Relaxed point defects in BiNi2NaO6 (P312)

Each is one defect in a periodic cell, named by the atoms that it adds and removes. Nearby atoms may have rearranged, and its site needn't be the most stable one. Unless it was free, the lattice is the bulk crystal's, which may come from another functional.

One O vacancy (Bi8Na8Ni16O47), relaxed in r2SCAN:
79
Lattice="0 9.0151 -5.6664 0 18.0303 0 10.4098 -18.0303 16.9992" pbc="T T T"
Bi 0.189 9.039 -5.16
Na 0.051 20.811 -2.821
O 0.876 7.346 -1.096
O 1.028 10.574 -1.096
O 0.732 13.631 -1.06
O 0.765 4.611 -1.05
O 0.938 19.528 -0.957
O 0.764 16.414 -0.947
Bi 0 9.005 -0.114
Bi 2.585 13.494 -0.058
Ni 2.557 16.444 -0.06
Ni 2.595 19.614 -0.08
Bi 2.63 4.525 -0.016
Ni 0.011 6.018 -0.044
Ni 2.633 7.531 -0.019
Ni 2.608 10.51 -0.038
O 1.771 2.887 1.006
O 1.601 6.101 0.982
O 1.834 9.115 0.969
O 1.742 11.85 0.975
O 1.575 15.065 1.007
Na 2.768 -2.027 2.823
Na 2.258 7.647 2.835
O 3.519 12.024 4.522
O 3.397 0.092 4.639
O 3.464 2.835 4.606
O 5.936 4.604 4.619
O 3.59 6.054 4.599
O 6.017 7.366 4.646
O 6.187 10.572 4.624
O 5.999 13.665 4.635
O 3.688 -2.905 4.665
O 6.213 -1.578 4.705
O 6.255 1.526 4.669
O 3.23 9.053 4.727
Ni 5.209 3.01 5.649
Ni 5.179 6.004 5.643
Ni 5.208 12.045 5.625
Ni 5.266 -2.969 5.671
Bi 5.23 0.035 5.725
Bi 5.156 9.022 5.666
O 4.174 10.615 6.646
O 4.517 -4.378 6.669
O 6.882 -2.89 6.667
O 4.401 -1.64 6.699
O 4.172 1.59 6.692
O 6.933 2.886 6.697
O 4.425 4.609 6.664
O 6.768 6.061 6.665
O 4.289 7.344 6.667
O 7.041 9.107 6.673
O 6.96 11.851 6.668
O 7.049 0.12 6.812
Na 5.211 -6.113 8.476
Na 7.677 -1.537 8.542
Na 5.212 3.094 8.476
Na 8.131 7.733 8.56
O 8.648 -6.206 10.341
O 8.807 -2.937 10.289
O 8.513 0.07 10.269
O 8.645 2.826 10.268
O 8.824 6.04 10.28
O 8.69 -9.012 10.611
Ni 10.404 -6.006 11.331
Bi 7.805 -4.508 11.308
Ni 7.785 -1.508 11.339
Ni 7.79 1.479 11.299
Bi 7.831 4.472 11.315
Ni 10.37 5.995 11.329
Ni 7.842 -10.526 11.398
Ni 7.833 -7.517 11.434
O 9.671 -4.378 12.321
O 9.587 -1.63 12.311
O 9.401 1.517 12.301
O 9.665 4.537 12.333
O 9.38 -10.801 12.389
O 9.346 -7.334 12.477
Na 10.301 -5.817 14.14
Ni 10.406 -6.037 16.958
